Relaxed surfaces of BaTb2S4 (Pnma)

Miller indices refer to the conventional cell with roughly a = 12.2 Å, b = 4.0 Å, c = 14.5 Å. A slab's termination, or an adsorbate's site, needn't be the most stable one. Unless it was free, the lattice is the bulk crystal's, which may come from another functional.

A (100) slab (4 Ba, 16 S and 8 Tb atoms), relaxed in r2SCAN:
28
Lattice="4.0589 0 0 0 14.5851 0 0 0 27.9172" pbc="T T F"
Ba 3.044 9.77 8.265
S 1.015 12.024 8.412
S 1.015 7.599 9.27
S 3.044 1.101 9.761
Tb 3.044 13.073 10.015
Tb 3.044 5.852 10.146
S 1.015 4.239 10.656
S 3.044 10.412 11.243
Tb 1.015 1.569 11.444
S 1.015 13.45 11.881
Tb 1.015 8.812 12.027
S 3.044 6.952 12.492
S 3.044 2.378 13.352
Ba 1.015 4.868 13.917
Ba 3.044 12.16 14
S 1.015 9.671 14.566
S 1.015 14.244 15.425
Tb 3.044 1.52 15.89
S 3.044 6.157 16.036
Tb 3.044 8.861 16.473
S 1.015 3.119 16.674
S 3.044 11.532 17.262
Tb 1.015 13.145 17.771
Tb 1.015 5.781 17.902
S 1.015 8.393 18.156
S 3.044 0.306 18.647
S 3.044 4.732 19.506
Ba 1.015 2.477 19.652

A (001) slab (4 Ba, 16 S and 8 Tb atoms), relaxed in r2SCAN:
28
Lattice="4.0589 0 0 0 12.3025 0 0 0 29.4224" pbc="T T F"
S 3.044 12.251 8.073
S 1.015 3.583 8.762
Ba 3.044 9.464 9.092
Tb 1.015 0.935 9.477
Tb 3.044 5.038 9.601
S 1.015 7.077 9.687
S 1.015 10.776 10.932
S 3.044 1.587 11.452
S 3.044 5.223 12.214
Tb 1.015 7.103 12.537
Tb 3.044 11.486 12.678
Ba 1.015 3.01 13.402
S 3.044 8.759 13.404
S 1.015 12.131 14.365
S 1.015 5.979 15.058
S 3.044 2.607 16.018
Ba 1.015 9.161 16.02
Tb 3.044 5.335 16.744
Tb 1.015 0.951 16.885
S 3.044 11.374 17.208
S 3.044 7.738 17.97
S 1.015 4.624 18.49
S 1.015 0.925 19.736
Tb 3.044 11.189 19.821
Tb 1.015 7.086 19.946
Ba 3.044 3.313 20.33
S 1.015 9.734 20.661
S 3.044 6.099 21.35

A (101) slab (8 Ba, 32 S and 16 Tb atoms), relaxed in r2SCAN with the first 32 atoms held:
56
Lattice="4.0589 0 0 0 19.0808 0 0 0 35.6549" pbc="T T F"
S 3.044 12.871 12.398
Tb 3.044 10.212 13.19
S 3.044 0.217 13.361
Ba 1.015 5.699 13.946
S 1.015 15.599 14.45
Tb 1.015 1.75 14.469
S 3.044 8.035 14.814
S 1.015 11.046 14.888
Tb 3.044 17.331 15.233
S 3.044 3.482 15.252
Ba 3.044 13.382 15.756
S 1.015 18.864 16.342
Tb 1.015 8.869 16.512
S 1.015 6.209 17.304
S 3.044 16.102 17.721
Tb 3.044 4.476 17.853
S 1.015 12.778 18.159
S 3.044 9.349 18.351
S 1.015 2.715 18.6
Ba 3.044 0.244 18.79
Tb 1.015 15.268 19.337
Tb 3.044 11.745 19.769
Ba 1.015 7.688 20.316
S 3.044 5.218 20.506
S 1.015 17.664 20.755
S 3.044 14.235 20.947
Tb 1.015 3.456 21.253
S 1.015 10.911 21.385
S 3.044 1.723 21.802
Tb 3.044 18.144 22.594
S 3.044 8.149 22.765
Ba 1.015 13.631 23.35
S 1.015 17.456 8.221
S 3.044 8.576 8.423
Tb 3.044 15.838 8.676
S 1.015 4.887 8.857
S 1.015 13.865 9.133
Ba 3.044 11.368 9.471
Tb 1.015 7.485 9.722
Tb 3.044 4.183 10.402
Ba 1.015 18.8 11.008
S 3.044 16.38 11.251
S 1.015 9.836 11.373
S 3.044 6.47 11.611
S 1.015 2.844 11.876
Tb 1.015 14.547 11.876
Tb 1.015 9.764 23.969
S 1.015 0.128 24.073
S 1.015 4.363 24.061
S 3.044 16.1 24.489
Tb 3.044 6.378 24.604
S 3.044 11.479 24.551
Ba 3.044 2.151 25.095
S 1.015 7.647 25.75
Tb 1.015 17.482 26.012
S 3.044 18.759 27.114

A (302) slab (12 Ba, 48 S and 24 Tb atoms), relaxed in r2SCAN with the first 28 atoms held:
84
Lattice="4.0589 0 0 0 50.1989 0 0 0 26.1786" pbc="T T F"
S 1.015 22.928 11.474
S 1.015 4.814 11.621
S 1.015 37.358 11.583
S 3.044 13.205 11.666
S 3.044 40.705 11.776
S 1.015 9.368 12.043
S 3.044 29.492 12.472
Ba 1.015 31.954 12.749
Tb 1.015 2.371 12.808
Ba 3.044 6.945 12.91
Tb 1.015 27.621 12.877
Tb 1.015 14.504 13.042
Tb 3.044 36.041 12.972
Tb 3.044 10.922 13.137
S 3.044 25.816 13.091
S 1.015 49.809 13.087
Tb 1.015 39.584 13.207
Ba 1.015 18.48 13.268
Tb 3.044 48.004 13.302
Tb 3.044 23.055 13.371
Ba 3.044 43.671 13.43
S 1.015 46.133 13.706
S 3.044 16.058 14.136
S 1.015 34.92 14.403
S 1.015 12.22 14.513
S 3.044 20.612 14.558
S 3.044 38.266 14.595
S 3.044 2.498 14.704
S 1.015 36.053 8.021
S 1.015 18.518 8.078
S 3.044 44.761 8.25
S 1.015 2.945 8.375
S 3.044 22.274 8.362
S 1.015 40.754 8.567
S 3.044 10.659 8.789
Ba 3.044 38.226 9.154
S 3.044 7.052 9.441
Tb 1.015 8.784 9.404
Ba 1.015 12.881 9.369
Tb 1.015 20.945 9.426
S 1.015 31.155 9.37
Tb 1.015 34.046 9.436
Tb 3.044 17.554 9.477
Tb 3.044 42.253 9.482
Tb 1.015 45.754 9.628
Ba 1.015 0.026 9.728
Tb 3.044 4.094 9.655
Tb 3.044 29.406 9.849
Ba 3.044 24.81 9.952
S 1.015 27.468 9.976
S 3.044 47.685 10.499
S 1.015 15.916 10.639
S 3.044 1.753 11.115
S 3.044 19.574 11.067
S 3.044 33.915 11.129
S 1.015 43.624 11.085
S 1.015 41.71 15.049
S 1.015 5.851 15.112
S 1.015 23.672 15.064
S 3.044 32 15.093
S 3.044 9.509 15.54
S 1.015 27.94 15.679
Ba 1.015 0.615 16.226
S 3.044 48.157 16.202
Tb 1.015 46.219 16.33
Tb 1.015 21.332 16.523
Ba 3.044 25.4 16.451
Tb 3.044 29.871 16.551
Tb 1.015 7.872 16.702
S 1.015 18.374 16.738
Tb 1.015 33.372 16.697
Tb 3.044 41.579 16.742
Tb 3.044 4.481 16.753
Ba 3.044 12.544 16.81
Tb 3.044 16.642 16.774
S 3.044 44.47 16.808
Ba 1.015 37.399 17.025
S 1.015 14.767 17.39
S 3.044 34.871 17.612
S 1.015 3.152 17.817
S 3.044 22.481 17.803
S 1.015 30.864 17.929
S 3.044 6.908 18.1
S 3.044 39.571 18.157
